Relaxed structures from a DFT study of C on Ga's site at the Ga core of the 30° Shockley partial in GaAs (F-43m)

They can include metastable forms and reference structures, such as a clean host or a free molecule. Learned potentials proposed many of the starting structures, and made any amorphous part.

The defect in the dipole's cell (As288CGa287, net moment 1 μB), relaxed in r2SCAN:
576
Lattice="21.4436 -19.6645 0.9696 20.3312 19.6645 -0.8532 0 0 16.0337" pbc="T T T"
As 12.493 9.404 -0.367
Ga 28.731 10.213 -0.287
As 17.194 6.133 -0.19
As 24.15 6.125 -0.156
Ga 19.514 6.942 -0.156
Ga 26.453 6.942 -0.209
As 19.487 9.396 -0.167
As 26.429 9.389 -0.21
Ga 14.825 10.216 -0.239
Ga 21.805 10.209 -0.16
As 14.852 12.682 -0.212
As 21.805 12.663 -0.122
Ga 17.185 13.489 -0.135
Ga 24.118 13.478 -0.148
As 17.241 15.946 -0.051
As 24.135 15.931 -0.072
Ga 15.217 0.406 0.039
Ga 19.573 16.777 -0.018
As 12.97 -0.465 0.111
Ga 26.889 -2.845 0.242
Ga 12.993 -2.926 0.278
As 31.596 -3.588 0.381
Ga 10.738 -6.312 0.469
Ga 31.614 -6.079 0.492
As 10.761 -3.903 0.473
As 8.4 -7.019 0.599
Ga 6.105 -2.909 0.729
Ga 33.881 -2.755 0.899
As 6.132 -0.435 0.889
Ga 3.892 0.437 0.978
As 41.181 -0.423 1.105
Ga 38.902 0.422 1.155
As 4.217 2.882 1.21
Ga 6.586 3.677 1.281
As 6.637 6.14 1.374
As 33.865 -0.216 1.481
Ga 34.467 3.657 1.547
As 34.493 6.118 1.552
Ga 8.983 6.927 1.552
Ga 11.329 10.249 1.611
As 11.428 2.804 1.675
As 13.689 6.128 1.715
Ga 29.913 6.979 1.661
As 29.9 9.417 1.692
As 9.583 -0.63 1.771
As 32.174 2.691 1.779
Ga 13.744 3.667 1.79
Ga 27.662 3.696 1.845
As 27.619 6.143 1.787
Ga 16.015 6.946 1.8
Ga 22.99 6.941 1.849
As 15.998 9.406 1.779
As 22.962 9.393 1.841
Ga 18.324 10.216 1.835
Ga 25.272 10.206 1.804
As 25.267 12.655 1.837
As 18.437 2.857 1.902
As 25.377 2.859 1.903
Ga 20.745 3.674 1.912
As 20.68 6.126 1.857
As 18.337 12.673 1.872
Ga 20.659 13.488 1.893
As 23.243 -0.417 2.043
As 30.388 -0.208 2.01
Ga 11.774 0.385 2.046
Ga 25.543 0.409 2.001
As 20.703 15.943 1.977
Ga 23.021 16.774 1.961
As 16.306 -0.42 2.09
Ga 18.596 0.407 2.054
As 18.73 -16.782 2.214
Ga 21.046 -15.949 2.18
As 21.054 -3.686 2.188
Ga 16.42 -2.874 2.207
Ga 23.366 -2.869 2.189
As 21.112 -13.493 2.255
Ga 16.478 -12.707 2.32
Ga 23.436 -12.672 2.266
As 16.493 -10.249 2.338
As 23.465 -10.211 2.291
Ga 18.806 -9.419 2.292
Ga 25.793 -9.389 2.336
As 18.793 -6.963 2.274
As 25.802 -6.92 2.307
Ga 14.167 -6.166 2.344
Ga 21.106 -6.141 2.256
As 14.131 -3.715 2.293
As 28.126 -3.594 2.289
Ga 28.136 -6.081 2.377
Ga 9.566 -3.019 2.408
Ga 30.477 -2.732 2.355
C 32.178 0.712 2.368
As 30.45 -10.257 2.479
Ga 11.885 -9.455 2.461
As 11.876 -7.019 2.486
As 32.793 -6.934 2.526
Ga 7.244 -6.205 2.621
Ga 35.128 -6.132 2.737
As 7.256 -3.762 2.679
As 35.176 -3.657 2.821
Ga 7.493 0.397 2.777
Ga 37.541 -2.885 2.928
As 2.799 -0.425 2.977
Ga 0.52 0.423 3.036
As 37.742 -0.428 3.127
Ga 35.484 0.418 3.275
As 7.801 2.819 3.271
As 35.652 2.877 3.499
Ga 10.179 3.586 3.608
As 10.164 6.074 3.586
Ga 33.381 6.987 3.564
As 12.495 9.408 3.643
Ga 31.053 3.813 3.689
As 31.062 6.226 3.656
Ga 12.493 6.93 3.694
Ga 28.743 10.217 3.718
As 14.935 2.852 3.837
As 28.805 2.891 3.849
As 17.191 6.13 3.82
Ga 26.459 6.957 3.799
As 19.489 9.398 3.842
As 26.433 9.404 3.798
Ga 14.823 10.231 3.767
As 14.84 12.701 3.792
As 21.916 2.856 3.928
Ga 17.253 3.674 3.886
Ga 24.213 3.678 3.903
As 24.157 6.129 3.852
Ga 19.511 6.943 3.854
Ga 21.807 10.214 3.85
As 21.816 12.67 3.885
Ga 17.177 13.495 3.878
Ga 24.132 13.49 3.86
As 24.178 15.946 3.932
As 26.685 -0.409 4.028
Ga 22.071 0.405 4.036
Ga 28.964 0.433 3.967
As 17.224 15.953 3.971
Ga 19.558 16.777 3.995
As 12.793 -0.442 4.132
As 19.776 -0.415 4.06
Ga 15.094 0.404 4.059
As 22.18 -16.781 4.178
Ga 24.515 -15.955 4.192
Ga 17.612 -15.945 4.242
As 17.583 -3.69 4.214
As 24.551 -3.679 4.215
Ga 19.884 -2.867 4.181
As 17.647 -13.495 4.306
As 24.586 -13.497 4.272
Ga 19.96 -12.674 4.268
Ga 26.921 -12.689 4.337
As 19.974 -10.22 4.294
Ga 22.292 -9.403 4.291
As 15.332 -6.967 4.339
As 22.28 -6.948 4.269
Ga 17.635 -6.142 4.277
Ga 24.601 -6.134 4.293
Ga 12.949 -2.894 4.281
Ga 26.869 -2.852 4.25
As 13.05 -10.246 4.44
As 26.955 -10.222 4.352
Ga 15.351 -9.415 4.351
As 29.305 -6.928 4.407
As 31.687 -3.598 4.41
Ga 29.288 -9.408 4.457
Ga 10.691 -6.162 4.475
Ga 31.635 -6.085 4.498
As 10.657 -3.7 4.478
As 8.396 -7.002 4.608
Ga 32.284 0.672 4.588
Ga 6.169 -2.9 4.732
As 6.373 -0.437 4.831
Ga 34.049 -2.86 4.852
Ga 4.063 0.41 4.938
As 41.123 -0.421 5.131
As 34.325 -0.432 5.232
Ga 38.832 0.419 5.198
As 4.246 2.869 5.208
Ga 6.604 3.661 5.277
As 6.649 6.129 5.369
Ga 34.508 3.775 5.488
As 34.536 6.206 5.55
As 32.241 2.93 5.584
Ga 8.99 6.922 5.556
Ga 11.328 10.249 5.622
As 11.4 2.798 5.692
As 13.682 6.12 5.728
Ga 29.912 6.981 5.699
As 29.9 9.421 5.709
Ga 13.726 3.654 5.806
Ga 27.644 3.708 5.839
As 27.614 6.153 5.798
Ga 16.009 6.945 5.807
As 15.996 9.407 5.783
Ga 18.324 10.215 5.842
Ga 25.27 10.206 5.816
As 30.315 -0.327 5.883
As 18.436 2.859 5.911
As 25.365 2.86 5.915
Ga 20.744 3.674 5.922
As 20.68 6.127 5.866
Ga 22.99 6.941 5.857
As 22.961 9.392 5.851
As 18.34 12.672 5.876
As 25.263 12.654 5.852
Ga 20.663 13.491 5.898
Ga 18.591 0.408 6.039
Ga 25.516 0.41 6.028
As 20.714 15.947 5.977
Ga 23.037 16.781 5.958
As 16.3 -0.419 6.061
As 23.222 -0.417 6.061
Ga 11.599 0.37 6.126
As 18.72 -16.787 6.233
Ga 21.039 -15.955 6.197
As 21.051 -3.682 6.2
Ga 16.406 -2.871 6.204
Ga 23.362 -2.867 6.199
As 21.105 -13.499 6.265
Ga 16.51 -12.659 6.324
Ga 23.428 -12.677 6.276
As 16.509 -10.213 6.349
As 23.457 -10.219 6.299
Ga 18.818 -9.399 6.303
Ga 25.784 -9.405 6.344
As 18.796 -6.948 6.286
As 25.786 -6.943 6.312
Ga 14.161 -6.155 6.343
Ga 21.108 -6.135 6.267
As 14.114 -3.704 6.284
As 28.091 -3.649 6.284
Ga 30.414 -2.769 6.301
Ga 11.88 -9.439 6.446
As 11.866 -7 6.445
Ga 28.114 -6.115 6.383
As 30.452 -10.261 6.486
As 32.792 -6.936 6.545
Ga 7.238 -6.202 6.638
Ga 9.535 -2.97 6.566
As 7.24 -3.766 6.719
Ga 35.128 -6.146 6.771
As 35.175 -3.684 6.882
As 2.858 -0.417 6.926
Ga 7.403 0.4 6.938
Ga 37.52 -2.872 6.958
As 9.576 -0.604 7.034
Ga 0.568 0.419 6.999
As 37.644 -0.406 7.187
Ga 35.346 0.474 7.325
As 7.764 2.833 7.299
As 35.585 2.919 7.485
Ga 10.153 3.581 7.623
As 10.157 6.07 7.599
Ga 33.375 6.999 7.573
Ga 31.086 3.691 7.654
As 31.085 6.15 7.662
Ga 12.486 6.928 7.703
As 12.493 9.405 7.653
Ga 28.733 10.222 7.727
As 14.941 2.846 7.846
As 28.809 2.886 7.826
As 17.191 6.137 7.83
Ga 26.455 6.949 7.813
As 26.43 9.395 7.809
Ga 14.826 10.218 7.78
As 14.851 12.681 7.809
Ga 29.03 0.449 7.871
As 21.911 2.853 7.94
Ga 17.25 3.68 7.894
Ga 24.21 3.675 7.917
As 24.152 6.126 7.862
Ga 19.512 6.945 7.864
As 19.487 9.401 7.852
Ga 21.805 10.214 7.861
As 21.807 12.669 7.897
Ga 17.183 13.493 7.883
Ga 24.121 13.489 7.871
As 24.151 15.942 7.948
As 26.728 -0.408 8.013
As 17.243 15.95 7.971
Ga 19.575 16.779 8
As 12.901 -0.437 8.115
As 19.739 -0.414 8.073
Ga 15.164 0.396 8.066
Ga 22.041 0.401 8.05
As 22.193 -16.786 8.181
Ga 17.575 -15.952 8.25
Ga 24.528 -15.963 8.192
As 17.564 -3.682 8.222
As 24.55 -3.682 8.22
Ga 19.869 -2.866 8.189
Ga 26.868 -2.856 8.247
As 17.641 -13.497 8.314
As 24.59 -13.504 8.273
Ga 19.955 -12.679 8.278
Ga 26.928 -12.702 8.338
As 19.974 -10.224 8.301
Ga 22.291 -9.407 8.299
As 15.316 -6.955 8.349
As 22.279 -6.952 8.276
Ga 17.623 -6.135 8.287
Ga 24.599 -6.138 8.299
Ga 12.955 -2.892 8.293
As 13.033 -10.221 8.448
As 26.954 -10.234 8.357
Ga 15.342 -9.405 8.361
As 29.297 -6.938 8.414
As 31.642 -3.582 8.4
Ga 29.286 -9.415 8.464
Ga 10.731 -6.257 8.49
Ga 31.622 -6.068 8.506
As 10.72 -3.85 8.495
As 8.402 -7.009 8.615
Ga 6.125 -2.881 8.753
Ga 33.993 -2.811 8.879
As 6.201 -0.414 8.922
Ga 3.941 0.419 8.988
As 41.186 -0.42 9.113
Ga 38.896 0.418 9.169
As 4.221 2.872 9.228
As 34.158 -0.371 9.303
Ga 6.586 3.669 9.294
As 6.638 6.134 9.389
Ga 34.483 3.757 9.531
As 34.53 6.194 9.557
Ga 8.984 6.921 9.567
Ga 11.325 10.252 9.629
As 11.413 2.792 9.698
As 32.19 2.986 9.682
As 13.684 6.124 9.734
Ga 29.917 6.98 9.679
As 29.902 9.419 9.706
Ga 13.726 3.661 9.807
As 27.626 6.134 9.802
Ga 16.008 6.948 9.819
As 15.994 9.41 9.802
Ga 25.272 10.206 9.823
As 30.046 -0.41 9.945
As 18.432 2.856 9.921
As 25.385 2.856 9.919
Ga 20.742 3.67 9.934
Ga 27.677 3.682 9.86
As 20.68 6.123 9.876
Ga 22.992 6.937 9.869
As 22.963 9.39 9.859
Ga 18.32 10.219 9.854
As 18.332 12.678 9.893
As 25.265 12.653 9.857
Ga 20.655 13.494 9.912
As 9.507 -0.615 9.959
Ga 25.534 0.405 10.01
As 20.7 15.95 10
Ga 23.023 16.779 9.978
As 16.281 -0.416 10.116
As 23.236 -0.42 10.054
Ga 11.693 0.361 10.094
Ga 18.582 0.406 10.077
As 18.719 -16.786 10.229
Ga 21.038 -15.959 10.196
As 21.05 -3.684 10.201
Ga 16.403 -2.867 10.227
Ga 23.361 -2.871 10.202
As 21.107 -13.504 10.271
Ga 16.503 -12.663 10.332
Ga 23.43 -12.687 10.28
As 23.452 -10.23 10.306
Ga 18.817 -9.402 10.307
Ga 25.778 -9.418 10.349
As 18.795 -6.951 10.287
As 25.77 -6.96 10.32
Ga 21.106 -6.137 10.271
As 14.108 -3.696 10.307
As 28.054 -3.681 10.294
Ga 30.37 -2.823 10.324
As 16.507 -10.216 10.351
Ga 14.156 -6.148 10.364
Ga 28.093 -6.139 10.389
Ga 32.168 0.647 10.37
As 30.449 -10.263 10.496
Ga 11.881 -9.434 10.481
As 11.864 -6.995 10.506
As 32.79 -6.933 10.547
Ga 9.547 -2.967 10.479
Ga 7.242 -6.209 10.642
As 7.253 -3.769 10.707
Ga 35.129 -6.149 10.773
As 35.181 -3.69 10.865
Ga 7.52 0.392 10.911
Ga 37.536 -2.89 10.957
As 2.808 -0.419 10.993
Ga 0.516 0.418 11.056
As 37.773 -0.437 11.17
Ga 35.503 0.376 11.272
As 7.779 2.832 11.305
As 35.61 2.86 11.484
Ga 10.155 3.58 11.619
As 10.16 6.071 11.608
Ga 33.384 6.994 11.579
Ga 31.078 3.843 11.697
As 31.059 6.252 11.696
Ga 12.487 6.929 11.711
As 12.491 9.408 11.663
Ga 28.752 10.194 11.746
As 28.84 2.862 11.849
As 17.187 6.125 11.837
Ga 26.47 6.949 11.815
As 26.437 9.396 11.815
Ga 14.819 10.232 11.796
As 14.833 12.703 11.833
As 14.925 2.844 11.854
As 21.924 2.852 11.947
Ga 17.245 3.668 11.905
Ga 24.224 3.669 11.921
As 24.165 6.122 11.87
Ga 19.507 6.939 11.871
As 19.487 9.395 11.858
Ga 21.805 10.212 11.866
As 21.813 12.668 11.902
Ga 17.169 13.497 11.902
Ga 24.128 13.488 11.876
Ga 28.91 0.386 11.97
As 24.17 15.944 11.954
As 17.212 15.955 12.004
Ga 19.547 16.78 12.02
As 19.79 -0.415 12.076
As 26.636 -0.425 12.064
Ga 15.067 0.396 12.1
Ga 22.091 0.403 12.062
As 22.172 -16.786 12.196
Ga 24.51 -15.961 12.205
As 17.585 -3.688 12.226
As 24.534 -3.694 12.231
Ga 19.887 -2.867 12.198
As 12.752 -0.442 12.195
Ga 17.574 -15.96 12.253
As 17.642 -13.504 12.318
As 24.582 -13.503 12.288
Ga 19.954 -12.683 12.283
As 19.969 -10.227 12.308
Ga 22.286 -9.412 12.306
As 22.271 -6.957 12.285
Ga 17.638 -6.139 12.294
Ga 24.589 -6.147 12.308
Ga 12.94 -2.89 12.314
Ga 26.847 -2.87 12.26
Ga 26.918 -12.693 12.35
As 26.95 -10.228 12.368
Ga 15.354 -9.408 12.367
As 15.334 -6.961 12.351
As 29.296 -6.938 12.419
As 31.652 -3.586 12.406
As 13.054 -10.239 12.454
Ga 29.284 -9.414 12.473
Ga 10.687 -6.163 12.516
Ga 31.622 -6.071 12.511
As 10.649 -3.701 12.531
As 8.398 -7.02 12.629
Ga 6.16 -2.91 12.75
Ga 32.249 0.636 12.844
Ga 34.024 -2.851 12.875
As 6.332 -0.443 12.899
Ga 4.034 0.414 12.983
As 41.107 -0.419 13.165
Ga 38.807 0.416 13.249
As 4.236 2.873 13.229
As 34.354 -0.437 13.299
Ga 6.59 3.68 13.292
As 6.641 6.143 13.393
Ga 34.502 3.758 13.502
As 32.23 2.95 13.641
As 34.537 6.192 13.562
Ga 8.985 6.927 13.572
Ga 11.325 10.257 13.638
As 11.379 2.777 13.72
As 13.674 6.108 13.744
As 29.907 9.396 13.748
Ga 13.717 3.639 13.822
Ga 27.669 3.692 13.831
As 27.622 6.139 13.817
Ga 16.004 6.934 13.825
Ga 29.927 6.949 13.753
As 15.994 9.396 13.803
Ga 25.271 10.198 13.83
As 30.248 -0.351 13.938
As 18.441 2.855 13.925
As 25.384 2.854 13.936
Ga 20.749 3.671 13.937
As 20.682 6.124 13.88
Ga 22.992 6.937 13.869
As 22.96 9.388 13.865
Ga 18.321 10.208 13.859
As 25.26 12.646 13.867
As 18.338 12.666 13.894
Ga 20.659 13.486 13.914
As 20.707 15.942 13.994
Ga 23.024 16.778 13.974
As 16.322 -0.427 14.071
As 23.247 -0.417 14.101
Ga 18.609 0.405 14.053
Ga 25.55 0.406 14.084
As 18.699 -16.788 14.248
Ga 21.024 -15.958 14.212
As 21.057 -3.683 14.218
Ga 16.419 -2.879 14.223
Ga 23.369 -2.868 14.221
As 21.098 -13.502 14.283
Ga 16.508 -12.665 14.335
Ga 23.422 -12.68 14.291
As 23.451 -10.223 14.316
Ga 18.819 -9.403 14.318
As 18.799 -6.952 14.301
As 25.777 -6.949 14.329
Ga 21.11 -6.136 14.285
As 14.129 -3.719 14.295
As 28.068 -3.663 14.297
Ga 30.38 -2.783 14.309
Ga 11.62 0.367 14.255
As 16.51 -10.218 14.363
Ga 25.778 -9.41 14.36
Ga 14.169 -6.17 14.362
Ga 28.103 -6.125 14.392
As 30.449 -10.256 14.506
Ga 11.886 -9.465 14.468
As 11.878 -7.029 14.463
As 32.784 -6.926 14.559
Ga 9.529 -3.019 14.636
Ga 7.237 -6.223 14.652
As 7.228 -3.784 14.738
Ga 35.112 -6.117 14.808
As 35.133 -3.638 14.935
Ga 37.495 -2.862 14.989
As 2.828 -0.419 14.956
Ga 0.549 0.421 15.025
Ga 7.332 0.419 14.989
As 9.509 -0.624 15.26
As 37.593 -0.4 15.265
As 7.752 2.844 15.315
Ga 35.259 0.48 15.402
As 35.577 2.912 15.512
Ga 10.147 3.592 15.643
As 10.152 6.077 15.617
Ga 33.377 6.965 15.594
Ga 31.113 3.596 15.721
As 31.104 6.081 15.733
Ga 12.486 6.927 15.718
Ga 29.128 0.483 15.949
As 14.949 2.847 15.859
As 28.805 2.898 15.854
Ga 17.26 3.679 15.908
Ga 24.215 3.676 15.928
As 21.916 2.852 15.955
As 19.752 -0.418 16.089
As 26.81 -0.397 16.088
Ga 22.049 0.4 16.072
As 22.185 -16.783 16.196
Ga 24.519 -15.955 16.207
As 17.576 -3.693 16.239
As 24.567 -3.672 16.245
Ga 19.878 -2.869 16.207
Ga 17.575 -15.956 16.275
As 17.633 -13.503 16.331
As 24.586 -13.498 16.291
Ga 19.95 -12.68 16.297
As 19.973 -10.225 16.319
Ga 22.292 -9.404 16.319
As 22.285 -6.947 16.296
Ga 17.628 -6.146 16.304
Ga 24.608 -6.129 16.321
Ga 26.922 -12.693 16.359
As 26.951 -10.226 16.377
Ga 15.343 -9.425 16.379
As 15.324 -6.974 16.366
As 29.291 -6.931 16.43
As 13.038 -10.254 16.47
Ga 29.282 -9.41 16.484
